Relaxed structures: I4/mcm Ni2B(101) on Cmc21 MoP2(010)

2 cells of Ni2B(101) on 2 of MoP2(010), with [010] along [001]; the film is strained by +1.4% and −2.4% in the plane and +0.8% along its normal. The learned potential PET-MAD placed the film on the substrate, for up to three pairs of terminations. DFT then relaxed up to 6 Å on each side of the interface, with the rest of the substrate held and the rest of the film rigid, and the same atoms of each slab alone.

The interface (14 B, 12 Mo, 28 Ni and 24 P atoms), relaxed in r2SCAN+rVV10:
78
Lattice="0 4.9901 0 -6.3114 0 0 0 0 40.32" pbc="T T F"
P -4.74 3.589 6.707
P -1.584 3.589 6.707
P -4.737 1.905 8.108
P -1.581 1.905 8.108
Mo -3.158 4.972 8.059
Mo -0.003 4.972 8.059
P -4.737 4.399 9.791
P -1.581 4.399 9.791
Mo -3.16 2.489 10.023
Mo -0.005 2.489 10.023
P -4.74 1.008 11.228
P -1.584 1.008 11.228
P -3.156 3.476 12.32
P 0 3.476 12.32
Mo -4.734 0 13.519
Mo -1.578 0 13.519
P -3.156 1.903 13.789
P 0 1.903 13.789
P -3.156 4.398 15.337
P 0 4.398 15.337
Mo -4.734 2.495 15.608
Mo -1.578 2.495 15.608
P -3.156 0.981 16.806
P 0 0.981 16.806
P -4.734 3.509 17.9
P -1.576 3.51 17.892
Mo -6.307 0.02 19.113
Mo -3.158 0.009 19.122
P -1.581 1.923 19.349
P -4.727 1.924 19.35
P -1.578 4.314 20.906
P -4.728 4.401 20.973
Mo -6.298 2.504 21.104
Mo -3.172 2.501 21.13
P -1.6 1.019 22.212
P -4.655 0.947 22.574
Ni -0.095 1.727 23.612
Ni -3.429 4.277 23.569
Ni -2.879 1.736 23.844
B -1.504 0.092 24.047
B -4.654 2.711 24.036
Ni -5.931 4.238 23.999
Ni -1.567 3.4 25.139
Ni -4.679 0.932 25.231
B -2.784 0.134 25.449
B -5.955 2.659 25.462
Ni -0.917 0.989 25.739
Ni -4.05 3.483 25.778
Ni -2.866 1.777 26.805
Ni -6.035 4.281 26.803
B -4.141 0.132 27.093
B -0.985 2.633 27.066
Ni -5.413 1.794 27.333
Ni -2.239 4.279 27.317
Ni -1.04 0.977 28.419
Ni -4.195 3.472 28.419
B -5.468 0.144 28.677
B -2.313 2.639 28.677
Ni -3.588 0.977 28.935
Ni -0.432 3.472 28.935
Ni -5.531 1.791 30.03
Ni -2.376 4.286 30.03
B -0.493 0.134 30.286
B -3.648 2.629 30.286
Ni -1.762 1.792 30.527
Ni -4.918 4.287 30.527
Ni -3.708 0.97 31.59
Ni -0.553 3.465 31.59
B -1.831 0.155 31.922
B -4.987 2.65 31.922
Ni -6.246 0.959 32.173
Ni -3.091 3.454 32.173
Ni -1.887 1.732 33.264
Ni -5.043 4.228 33.264
B -3.168 0.144 33.411
B -0.012 2.639 33.411
Ni -4.458 1.791 33.662
Ni -1.302 4.286 33.662

The strained slab of I4/mcm Ni2B(101) alone (14 B and 28 Ni atoms), relaxed in r2SCAN+rVV10:
42
Lattice="0 4.9901 0 -6.3114 0 0 0 0 23.04" pbc="T T F"
Ni -0.177 1.857 6.52
Ni -3.332 4.352 6.52
B -1.457 0.196 6.787
B -4.612 2.692 6.787
Ni -2.736 1.789 6.93
Ni -5.892 4.285 6.931
Ni -4.689 1.015 8.02
Ni -1.534 3.51 8.02
B -2.795 0.208 8.271
B -5.951 2.703 8.271
Ni -0.905 1.026 8.585
Ni -4.061 3.522 8.586
Ni -2.86 1.838 9.659
Ni -6.015 4.332 9.659
B -4.133 0.188 9.919
B -0.978 2.683 9.919
Ni -5.402 1.844 10.155
Ni -2.246 4.339 10.155
Ni -1.037 1.031 11.262
Ni -4.192 3.526 11.262
B -5.465 0.198 11.52
B -2.31 2.693 11.52
Ni -3.585 1.03 11.779
Ni -0.429 3.525 11.779
Ni -5.529 1.845 12.873
Ni -2.373 4.34 12.873
B -0.49 0.188 13.129
B -3.646 2.683 13.129
Ni -1.76 1.845 13.37
Ni -4.915 4.34 13.37
Ni -3.706 1.024 14.433
Ni -0.55 3.518 14.433
B -1.828 0.209 14.765
B -4.984 2.704 14.765
Ni -6.244 1.012 15.017
Ni -3.088 3.507 15.017
Ni -1.884 1.786 16.108
Ni -5.04 4.281 16.108
B -3.165 0.197 16.255
B -0.009 2.692 16.255
Ni -4.455 1.845 16.505
Ni -1.299 4.34 16.505
